Relaxed structures from a DFT study of these cases:
- an O vacancy with added F near the interface of amorphous HfO2 on amorphous In3GaZn2O8
- an O vacancy near the interface of amorphous HfO2 on amorphous In3GaZn2O8

They can include metastable forms and reference structures, such as a clean host or a free molecule. Learned potentials proposed many of the starting structures, and made any amorphous part.

A periodic cell (FGa10Hf40In30O159Zn20, net moment 1 μB), relaxed in r2SCAN:
260
Lattice="11 0 0 0 11 0 0 0 26.6804" pbc="T T T"
O 4.327 5.725 0.318
In 1.726 9.257 0.285
O 5.077 10.981 0.503
Ga 0.828 4.077 0.746
O 3.477 8.249 0.72
O 10.491 5.378 0.883
In 9.617 1.822 0.957
Zn 5.06 1.856 1.073
O 0.415 7.759 1.117
O 6.982 5.285 1.426
Zn 6.902 7.384 1.429
O 7.42 9.642 1.477
O 8.853 7.327 1.566
In 9.623 9.37 1.807
O 0.556 2.608 1.898
O 0.708 10.184 1.925
O 1.928 5.027 2.005
In 4.851 9.493 1.972
In 1.842 0.947 2.066
In 3.661 6.479 2.111
Zn 7.229 0.381 2.322
In 8.872 5.253 2.32
O 3.554 2.154 2.398
Ga 0.738 6.45 2.415
O 9.239 0.387 2.479
O 6.392 2.233 2.524
Zn 5.929 4.091 2.481
O 9.114 3.185 2.745
O 5.384 7.59 2.758
O 3.133 10.398 2.961
Zn 3.015 3.774 3.325
O 2.13 7.319 3.303
O 4.586 4.997 3.476
O 5.794 10.669 3.557
O 10.514 5.869 3.66
Zn 4.293 0.878 3.79
In 1.569 9.223 3.773
O 10.284 9.055 3.901
Zn 7.752 2.401 3.959
In 10.963 3.413 3.966
O 0.704 1.282 4.217
O 7.885 5.602 4.221
In 9.975 0.105 4.52
In 5.767 6.555 4.664
In 9.245 7.35 4.686
O 8.025 0.659 4.942
O 1.849 3.836 4.855
O 7.28 8.058 4.911
In 6.653 9.915 5.346
O 3.53 1.375 5.438
O 7.043 3.063 5.66
O 9.777 3.643 5.651
Ga 8.072 4.628 5.837
O 3.868 6.863 5.75
O 1.889 9.155 5.839
In 1.558 1.373 6.183
In 2.609 5.225 6.231
O 6.301 5.448 6.348
O 4.755 9.694 6.379
O 10.739 0.089 6.514
O 9.893 7.968 6.561
Ga 3.413 8.411 6.614
Ga 4.249 0.421 6.843
Zn 5.479 3.555 6.84
In 7.641 1.42 6.945
Zn 0.317 9.203 6.963
O 7.491 10.346 7.224
O 5.573 1.544 7.408
O 8.79 5.34 7.432
O 0.988 5.551 7.446
O 3.797 4.151 7.509
In 10.531 4.003 7.678
O 2.717 0.398 7.841
O 0.844 2.327 7.939
Ga 9.13 7.082 7.934
O 9.065 2.311 8.111
Zn 6.452 6.007 8.145
O 2.988 8.081 8.44
In 10.346 0.589 8.552
O 6.355 4.029 8.795
O 7.532 7.56 8.758
O 0.53 9.744 8.873
Zn 1.379 6.664 8.981
In 7.042 9.681 9.107
O 10.381 7.01 9.292
Zn 5.41 1.29 9.392
Zn 2.111 2.047 9.377
In 2.637 9.962 9.426
In 4.349 4.425 9.543
O 4.901 10.373 9.619
O 7.266 1.135 9.744
O 9.087 10.009 9.743
In 8.01 3.312 9.79
O 10.019 4.237 9.819
O 5.324 6.375 9.754
O 3.998 2.422 9.907
O 2.672 5.617 10.178
Ga 10.527 8.769 10.264
O 10.452 1.212 10.519
In 3.718 7.385 10.576
O 1.315 7.896 10.727
O 2.301 0.496 10.758
Ga 9.774 5.891 10.805
In 6.979 7.04 11.026
O 6.591 9.071 11.134
In 8.572 0.534 11.247
O 1.653 2.996 11.188
O 7.978 5.23 11.212
O 9.14 7.639 11.343
In 10.615 3.038 11.633
Ga 5.105 10.103 11.567
O 3.498 9.118 11.65
Zn 0.749 0.359 11.844
O 8.502 2.652 11.81
In 3.556 1.929 11.938
O 4.048 4.058 12.099
In 2.055 4.843 12.07
O 10.829 9.656 12.066
O 10.875 5.234 12.186
O 5.431 0.867 12.272
O 5.31 6.771 12.487
In 1.405 8.324 12.78
Zn 8.079 4.198 12.945
O 8.035 10.617 13.008
In 9.16 8.747 13.115
O 10.838 1.475 13.175
Ga 5 5.113 13.214
O 2.26 6.458 13.451
O 2.678 0.996 13.606
O 5.246 9.809 13.695
O 6.38 4.045 13.793
O 1.251 3.881 13.947
O 10.718 7.539 13.928
Zn 5.833 7.957 13.972
Hf 6.437 0.337 14.117
O 7.706 7.682 14.068
O 9.274 4.599 14.41
Hf 0.098 5.622 14.382
Zn 3.406 10.341 14.351
Zn 9.831 0.714 14.743
Hf 1.227 2.023 14.686
O 2.268 8.768 14.695
F 5.124 1.942 14.997
O 4.355 5.335 14.977
O 8.109 0.411 15.371
Hf 3.111 6.971 15.383
O 0.513 10.929 15.386
Zn 8.38 6.778 15.57
O 10.479 2.412 15.706
O 4.882 7.997 15.682
Hf 5.873 4.037 15.782
O 1.54 5.82 15.963
O 5.865 10.894 16.163
O 2.496 2.372 16.251
O 7.478 2.815 16.286
O 10.046 5.977 16.254
O 3.126 10.728 16.295
Hf 9.292 3.873 16.4
O 6.943 5.556 16.363
Hf 1.373 9.741 16.689
Hf 4.307 1.194 16.955
O 7.645 7.991 17.038
Hf 5.804 8.988 17.176
Hf 7.779 0.939 17.294
O 4.743 3.328 17.269
O 2.494 7.85 17.312
O 10.795 8.32 17.38
O 0.098 4.121 17.62
O 9.481 10.725 17.649
Hf 0.64 6.455 17.701
Hf 1.956 3.336 17.909
O 9.201 2.11 18.248
O 8.596 4.682 18.166
Hf 9.037 8.854 18.333
O 5.96 1.303 18.357
Hf 7.093 6.085 18.351
O 5.32 7.479 18.43
O 4.481 9.995 18.488
O 7.222 10.068 18.503
O 1.289 10.702 18.477
O 3.355 1.927 18.697
O 2.181 5.163 18.754
O 0.877 2.154 19.135
Hf 10.468 0.593 19.239
O 5.923 4.88 19.262
Hf 5.249 3.049 19.446
Hf 9.998 3.704 19.44
Hf 3.595 8.196 19.377
O 10.662 5.889 19.508
O 8.354 7.236 19.495
O 1.47 7.731 19.738
O 10.004 9.529 19.994
Hf 5.905 10.742 20.04
Hf 2.487 0.704 20.113
O 6.819 2.517 20.517
O 3.619 6.622 20.648
O 4.511 1.062 20.736
O 9.799 1.967 20.707
O 8.65 4.553 20.69
Hf 1.514 5.79 20.654
O 2.705 9.731 20.726
O 5.069 9.077 20.887
O 0.624 0.209 21.014
O 4.272 3.723 21.124
O 0.434 4.02 21.052
Hf 9.29 6.367 21.156
Hf 0.692 9.095 21.198
O 7.336 10.685 21.385
O 2.281 1.959 21.726
O 0.097 7 21.886
Hf 7.504 3.521 22.032
Hf 0.288 2.165 22.103
O 8.03 7.628 22.097
Hf 4.389 5.519 22.212
O 6.399 5.224 22.381
O 2.256 5.654 22.532
Hf 3.906 9.146 22.596
Hf 4.147 2.172 22.652
Hf 8.206 9.547 22.671
O 1.963 8.582 22.815
O 10.222 9.41 22.793
O 4.177 0.048 23.11
O 8.841 5.348 23.064
O 6.193 2.376 23.247
O 8.925 2.612 23.277
O 4.811 7.381 23.26
O 4.034 4.071 23.611
O 0.594 0.684 23.731
O 0.45 3.266 23.821
Hf 7.25 6.601 23.812
Hf 1.35 6.886 23.836
O 8.621 10.929 24.247
O 7.267 8.663 24.261
O 3.222 1.859 24.561
Hf 9.734 4.208 24.554
Hf 7.526 1.703 24.681
Hf 10.508 10.249 24.704
O 3.759 9.2 24.846
O 6.131 0.195 24.91
O 10.928 5.917 24.889
O 5.754 5.794 24.997
O 2.804 6.308 25.038
O 0.59 8.506 25.241
Hf 4.122 0.125 25.262
Hf 1.177 1.885 25.286
O 8.032 3.521 25.47
O 8.408 6.269 25.474
Hf 3.857 4.298 25.588
Hf 4.483 7.38 25.601
Hf 7.271 9.896 26.089
O 10.846 0.551 26.212
O 10.589 3.104 26.185
O 9.282 9.146 26.21
O 5.29 3.126 26.334
O 2.157 3.522 26.275
Zn 6.742 4.673 26.307
Hf 10.029 7.115 26.352
O 2.386 0.31 26.497
O 6.052 8.272 26.549
O 7.928 0.963 26.628

A periodic cell (FGa10Hf40In30O159Zn20, charge +1), relaxed in r2SCAN:
260
Lattice="11 0 0 0 11 0 0 0 26.6804" pbc="T T T"
O 4.355 5.769 0.32
In 1.732 9.267 0.254
O 5.084 0.021 0.509
Ga 0.85 4.093 0.74
O 3.484 8.285 0.722
In 9.641 1.835 0.942
O 10.516 5.402 0.893
Zn 5.075 1.881 1.09
O 0.418 7.795 1.123
O 7.016 5.313 1.42
Zn 6.913 7.398 1.415
O 7.418 9.675 1.485
O 8.862 7.354 1.59
In 9.62 9.399 1.782
O 0.613 2.615 1.915
O 0.708 10.226 1.896
In 1.909 0.956 1.967
O 1.954 5.073 1.965
In 4.868 9.527 1.959
In 3.658 6.53 2.096
Zn 7.22 0.418 2.316
In 8.897 5.26 2.321
Zn 5.923 4.128 2.431
Ga 0.74 6.465 2.403
O 9.244 0.412 2.469
O 3.592 2.153 2.454
O 6.45 2.286 2.482
O 9.168 3.197 2.74
O 5.388 7.626 2.751
O 3.129 10.417 2.949
Zn 3.033 3.817 3.268
O 2.117 7.348 3.309
O 4.604 5.038 3.451
O 10.511 5.921 3.649
O 5.764 10.715 3.563
In 1.529 9.258 3.696
Zn 4.213 0.853 3.897
Zn 7.762 2.465 3.931
O 10.267 9.086 3.889
In 0.019 3.357 3.967
O 7.897 5.612 4.227
O 0.703 1.251 4.288
In 9.94 0.125 4.495
In 5.757 6.591 4.635
In 9.225 7.369 4.622
O 1.856 3.983 4.754
O 7.986 0.678 4.886
O 7.28 8.096 4.866
In 6.613 9.928 5.33
O 3.516 1.277 5.592
O 7.013 3.101 5.636
O 9.776 3.648 5.598
O 3.82 6.948 5.684
Ga 8.062 4.642 5.843
O 1.814 9.38 5.779
In 1.542 0.955 6.245
In 2.591 5.293 6.182
O 6.318 5.537 6.329
O 4.759 9.686 6.415
O 9.902 7.792 6.541
Ga 3.318 8.498 6.538
O 10.578 10.989 6.524
In 7.62 1.415 6.85
Zn 5.456 3.58 6.847
Ga 4.303 0.388 7.041
Zn 0.22 9.131 6.956
O 7.473 10.347 7.22
O 5.615 1.582 7.472
O 3.786 4.249 7.473
O 8.792 5.144 7.53
O 0.997 5.489 7.469
In 10.638 3.886 7.571
O 0.823 2.143 7.914
Ga 9.152 6.912 7.929
O 2.73 0.216 7.965
O 9.057 2.28 8.002
Zn 6.229 6.101 8.125
O 2.764 8.083 8.256
In 10.219 0.568 8.593
O 6.247 4.134 8.706
O 7.555 7.438 8.728
O 0.346 9.744 8.858
Zn 1.445 6.682 8.982
In 6.983 9.488 9.05
Zn 2.184 1.877 9.279
O 10.389 6.962 9.302
Zn 5.579 1.391 9.513
In 8.048 3.575 9.476
In 4.246 4.436 9.544
In 2.472 9.729 9.559
O 5.131 10.48 9.555
O 4.001 2.404 9.84
O 10.08 4.189 9.791
O 5.281 6.364 9.847
O 8.918 10.06 9.805
O 7.345 1.727 10.079
O 2.642 5.686 10.26
Ga 10.412 8.767 10.271
O 10.244 1.271 10.579
O 2.192 0.439 10.722
O 1.248 8.053 10.696
Ga 9.819 5.851 10.811
O 1.748 3.012 11.084
In 7.014 6.878 11.081
In 3.825 7.191 11.13
O 6.481 8.869 11.062
O 8.052 5 11.25
O 9.104 7.55 11.341
In 8.412 0.557 11.361
In 10.755 3.064 11.514
O 3.518 9.166 11.498
Ga 5.157 10.096 11.515
Zn 0.661 0.347 11.832
In 3.541 1.893 11.879
O 5.413 0.87 12.132
O 4.088 4.058 12.088
O 10.73 9.666 12.089
In 2.091 4.792 12.156
O 10.896 5.172 12.168
O 5.407 6.733 12.57
In 1.359 8.344 12.774
O 7.895 10.323 12.946
Zn 7.989 3.893 12.995
O 10.895 1.63 13.083
O 7.972 1.923 13.06
O 2.661 6.628 13.154
In 9.16 8.662 13.159
Ga 4.934 5.108 13.306
O 2.664 0.997 13.559
O 5.259 9.896 13.62
O 10.764 7.413 13.835
O 6.327 4.108 13.87
Hf 6.584 0.458 14.03
O 1.28 3.914 13.959
O 7.715 7.53 14.022
Zn 5.918 8.1 13.958
Zn 3.468 10.374 14.324
Zn 9.436 1.399 14.37
O 9.179 4.552 14.407
Hf 10.988 5.493 14.394
O 2.249 8.806 14.648
Hf 1.225 1.908 14.745
F 5.09 1.972 15.031
O 4.298 5.342 15.056
O 8.2 0.34 15.35
O 0.607 0.041 15.407
Hf 3.145 7.055 15.37
O 10.456 2.518 15.635
Zn 8.323 6.727 15.592
O 4.92 8.051 15.645
Hf 5.841 4.03 15.832
O 1.498 5.945 15.828
O 5.94 10.93 16.153
O 2.5 2.372 16.251
O 7.454 2.783 16.276
O 10.003 5.939 16.255
O 3.192 10.705 16.278
O 6.942 5.523 16.427
Hf 9.237 3.88 16.47
Hf 1.386 9.793 16.668
Hf 4.356 1.172 16.956
O 7.668 8.001 17.021
Hf 7.819 0.894 17.243
Hf 5.84 9.027 17.159
O 4.707 3.348 17.327
O 2.546 7.859 17.284
O 10.829 8.315 17.345
O 0.146 4.139 17.598
Hf 0.67 6.447 17.651
O 9.524 10.72 17.661
Hf 2.017 3.34 17.914
O 9.254 2.138 18.188
O 8.602 4.693 18.226
Hf 9.08 8.848 18.316
O 5.998 1.309 18.359
Hf 7.075 6.109 18.392
O 5.349 7.497 18.413
O 4.518 10.019 18.478
O 7.258 10.068 18.492
O 1.324 10.717 18.474
O 3.38 1.903 18.699
O 2.209 5.205 18.709
O 0.911 2.173 19.132
Hf 10.503 0.608 19.223
O 5.94 4.885 19.316
Hf 10.047 3.717 19.436
Hf 3.625 8.214 19.364
Hf 5.27 3.038 19.458
O 10.694 5.911 19.492
O 8.37 7.25 19.499
O 1.508 7.756 19.726
O 10.042 9.521 19.983
Hf 5.946 10.763 20.03
Hf 2.516 0.71 20.119
O 6.852 2.519 20.523
Hf 1.547 5.816 20.628
O 3.651 6.636 20.634
O 4.548 1.08 20.741
O 9.829 1.982 20.686
O 8.719 4.554 20.727
O 2.737 9.743 20.726
O 5.1 9.095 20.877
O 0.646 0.222 21.008
O 0.489 4.033 21.036
O 4.287 3.729 21.131
Hf 9.32 6.387 21.146
Hf 0.718 9.108 21.187
O 7.374 10.702 21.377
O 2.308 1.964 21.732
O 0.127 7.015 21.876
Hf 7.524 3.536 22.026
Hf 0.316 2.182 22.085
O 8.05 7.641 22.096
Hf 4.412 5.53 22.201
O 6.424 5.242 22.38
O 2.283 5.675 22.518
Hf 3.931 9.164 22.582
Hf 4.173 2.187 22.653
Hf 8.228 9.557 22.664
O 1.988 8.597 22.815
O 10.242 9.423 22.789
O 4.21 0.061 23.11
O 8.868 5.381 23.084
O 6.216 2.394 23.259
O 8.946 2.631 23.274
O 4.828 7.4 23.262
O 4.058 4.089 23.617
O 0.616 0.7 23.72
O 0.468 3.283 23.816
Hf 7.273 6.619 23.807
Hf 1.372 6.899 23.819
O 8.64 10.943 24.244
O 7.288 8.679 24.264
Hf 9.753 4.228 24.547
O 3.239 1.866 24.559
Hf 7.555 1.72 24.674
Hf 10.528 10.272 24.686
O 6.153 0.213 24.917
O 10.95 5.936 24.894
O 3.764 9.222 24.851
O 5.774 5.816 24.997
O 2.821 6.327 25.041
O 0.6 8.523 25.234
Hf 4.147 0.142 25.255
Hf 1.198 1.914 25.264
O 8.065 3.53 25.481
O 8.42 6.291 25.492
Hf 3.877 4.336 25.592
Hf 4.504 7.405 25.587
Hf 7.293 9.916 26.083
O 10.871 0.58 26.2
O 10.62 3.132 26.198
O 9.302 9.17 26.219
O 2.189 3.527 26.283
Zn 6.775 4.699 26.295
Hf 10.047 7.13 26.349
O 5.3 3.174 26.374
O 2.408 0.33 26.509
O 7.954 0.975 26.626
O 6.057 8.308 26.558

A periodic cell (FGa10Hf40In30O159Zn20, charge +1), relaxed in r2SCAN:
260
Lattice="11 0 0 0 11 0 0 0 26.6804" pbc="T T T"
O 4.339 5.746 0.328
In 1.723 9.257 0.275
O 5.079 0.005 0.51
O 3.475 8.264 0.724
Ga 0.834 4.087 0.75
O 10.501 5.393 0.904
In 9.625 1.834 0.961
Zn 5.069 1.873 1.084
O 0.404 7.784 1.129
O 7.002 5.297 1.427
Zn 6.9 7.385 1.428
O 7.413 9.66 1.484
O 8.849 7.34 1.578
In 9.608 9.386 1.798
O 0.579 2.614 1.915
O 0.693 10.215 1.906
In 1.875 0.956 1.994
O 1.938 5.054 1.986
In 4.862 9.506 1.962
In 3.656 6.506 2.115
Zn 7.216 0.414 2.297
In 8.881 5.259 2.338
O 3.569 2.159 2.415
Ga 0.731 6.457 2.413
O 9.229 0.404 2.481
O 6.422 2.268 2.513
Zn 5.926 4.113 2.458
O 9.138 3.194 2.763
O 5.384 7.607 2.763
O 3.124 10.41 2.928
Zn 3.023 3.798 3.29
O 2.114 7.341 3.299
O 4.598 5.016 3.466
O 5.777 10.704 3.548
O 10.504 5.911 3.666
In 1.533 9.251 3.705
Zn 4.24 0.861 3.826
O 10.258 9.077 3.891
Zn 7.749 2.43 3.97
In 10.988 3.38 3.985
O 7.886 5.608 4.24
O 0.685 1.266 4.255
In 9.939 0.117 4.512
In 5.767 6.567 4.663
In 9.233 7.364 4.673
O 1.853 3.929 4.788
O 7.999 0.678 4.943
O 7.278 8.082 4.882
In 6.631 9.931 5.322
O 3.485 1.334 5.482
O 9.781 3.631 5.644
O 7.042 3.083 5.679
O 3.832 6.894 5.673
O 1.849 9.298 5.761
Ga 8.08 4.637 5.858
In 1.53 1.149 6.221
In 2.601 5.25 6.212
O 4.74 9.693 6.338
O 6.309 5.493 6.365
O 10.654 0.023 6.512
Ga 3.351 8.451 6.518
O 9.9 7.91 6.559
Ga 4.244 0.398 6.889
Zn 5.486 3.575 6.858
In 7.623 1.417 6.953
Zn 0.314 9.154 6.965
O 7.458 10.34 7.208
O 5.558 1.554 7.403
O 3.812 4.21 7.496
O 8.812 5.285 7.46
O 1.005 5.504 7.472
In 10.567 3.952 7.668
O 2.725 0.293 7.902
O 0.84 2.233 7.923
Ga 9.154 7.021 7.944
O 9.067 2.299 8.097
Zn 6.362 6.037 8.173
O 2.84 8.07 8.257
In 10.31 0.557 8.552
O 6.327 4.058 8.808
O 7.542 7.521 8.755
O 0.487 9.739 8.853
Zn 1.475 6.698 8.961
In 7.02 9.636 9.082
Zn 2.134 1.903 9.338
O 10.421 6.988 9.295
Zn 5.407 1.287 9.394
In 4.303 4.44 9.542
In 2.626 9.77 9.506
O 4.957 10.355 9.596
O 7.267 1.179 9.72
O 9.046 9.993 9.732
In 8.002 3.324 9.768
O 10.033 4.205 9.81
O 5.267 6.408 9.826
O 3.981 2.417 9.881
O 2.648 5.627 10.236
Ga 10.512 8.765 10.242
O 10.432 1.168 10.518
O 2.315 0.416 10.748
O 1.361 8.017 10.695
Ga 9.798 5.864 10.788
In 7.012 7.02 10.991
In 3.765 7.174 11.111
In 8.533 0.521 11.232
O 1.65 2.928 11.192
O 7.998 5.21 11.2
O 6.637 9.05 11.152
O 9.162 7.615 11.331
Ga 5.153 10.097 11.537
In 10.602 2.996 11.597
O 3.559 9.129 11.65
Zn 0.753 0.35 11.833
O 8.494 2.638 11.795
In 3.555 1.889 11.91
O 4.054 4.035 12.091
In 2.031 4.763 12.1
O 10.797 9.658 12.071
O 10.872 5.202 12.19
O 5.444 0.853 12.257
O 5.416 6.71 12.551
In 1.365 8.329 12.775
Zn 8.039 4.159 12.93
O 8.037 10.623 13.012
In 9.154 8.739 13.097
O 10.854 1.474 13.17
O 2.593 6.565 13.188
Ga 4.986 5.051 13.259
O 2.687 0.994 13.601
O 5.271 9.804 13.711
O 6.366 3.986 13.824
O 10.738 7.472 13.874
O 1.263 3.908 13.971
Zn 5.882 7.969 14.005
Hf 6.443 0.34 14.127
O 7.744 7.686 14.098
Zn 3.414 10.332 14.329
O 9.206 4.557 14.423
Hf 10.992 5.558 14.379
Zn 9.836 0.714 14.731
Hf 1.235 2.01 14.689
O 2.256 8.761 14.661
F 5.105 1.917 15.022
O 4.335 5.306 15.001
Hf 3.133 6.996 15.346
O 8.117 0.412 15.373
O 0.525 10.936 15.388
Zn 8.354 6.763 15.609
O 10.486 2.42 15.687
O 4.897 7.987 15.688
Hf 5.858 4.016 15.817
O 1.502 5.899 15.845
O 5.887 10.887 16.182
O 2.491 2.342 16.262
O 7.458 2.796 16.313
O 10.015 5.945 16.254
O 3.14 10.695 16.28
Hf 9.272 3.837 16.431
O 6.919 5.546 16.386
Hf 1.377 9.737 16.696
Hf 4.306 1.158 16.977
O 7.645 7.984 17.054
Hf 5.811 8.987 17.193
Hf 7.778 0.919 17.302
O 4.72 3.311 17.293
O 2.497 7.841 17.281
O 10.797 8.304 17.371
O 0.122 4.125 17.602
Hf 0.653 6.438 17.662
O 9.483 10.717 17.658
Hf 1.978 3.322 17.916
O 9.222 2.119 18.222
O 8.598 4.679 18.182
Hf 9.049 8.843 18.343
O 5.966 1.293 18.373
Hf 7.086 6.081 18.372
O 5.323 7.479 18.445
O 4.482 10.007 18.489
O 7.227 10.057 18.518
O 1.296 10.699 18.478
O 3.358 1.907 18.711
O 2.189 5.178 18.72
O 0.884 2.157 19.138
Hf 10.477 0.595 19.238
O 5.921 4.869 19.275
Hf 10.017 3.712 19.44
Hf 3.604 8.2 19.393
Hf 5.25 3.036 19.461
O 10.675 5.898 19.494
O 8.353 7.233 19.507
O 1.489 7.744 19.74
O 10.015 9.524 19.998
Hf 2.491 0.703 20.134
Hf 5.913 10.745 20.053
O 6.828 2.513 20.526
Hf 1.525 5.8 20.64
O 3.626 6.614 20.646
O 9.804 1.974 20.698
O 8.67 4.552 20.7
O 2.71 9.737 20.743
O 4.519 1.066 20.751
O 5.068 9.077 20.89
O 0.623 0.214 21.018
O 0.451 4.026 21.045
O 4.274 3.723 21.135
Hf 9.299 6.372 21.157
Hf 0.697 9.097 21.204
O 7.341 10.688 21.398
O 2.283 1.962 21.739
O 0.107 7.005 21.881
Hf 7.51 3.525 22.034
Hf 0.288 2.172 22.102
O 8.038 7.631 22.105
Hf 4.391 5.521 22.219
O 6.404 5.23 22.384
O 2.258 5.659 22.529
Hf 3.907 9.154 22.607
Hf 4.152 2.178 22.663
Hf 8.21 9.547 22.68
O 1.966 8.585 22.826
O 10.225 9.414 22.801
O 4.187 0.054 23.12
O 8.848 5.355 23.071
O 6.199 2.385 23.258
O 8.932 2.617 23.28
O 4.809 7.388 23.267
O 4.037 4.078 23.624
O 0.596 0.693 23.73
O 0.451 3.276 23.825
Hf 7.256 6.604 23.813
Hf 1.355 6.885 23.835
O 7.269 8.664 24.271
O 8.623 10.931 24.257
O 3.222 1.86 24.568
Hf 9.734 4.22 24.559
Hf 7.534 1.71 24.684
Hf 10.513 10.26 24.704
O 6.137 0.202 24.918
O 10.934 5.924 24.902
O 3.756 9.211 24.856
O 5.758 5.804 25.002
O 2.808 6.314 25.046
O 0.589 8.514 25.245
Hf 4.129 0.134 25.267
Hf 1.179 1.904 25.277
O 8.041 3.523 25.48
O 8.413 6.269 25.483
Hf 3.861 4.317 25.601
Hf 4.488 7.39 25.602
Hf 7.276 9.904 26.09
O 10.851 0.572 26.212
O 10.597 3.124 26.201
O 9.286 9.158 26.221
O 2.168 3.52 26.288
Zn 6.755 4.685 26.306
O 5.294 3.149 26.355
Hf 10.03 7.122 26.36
O 2.389 0.318 26.51
O 7.933 0.972 26.64
O 6.047 8.291 26.564
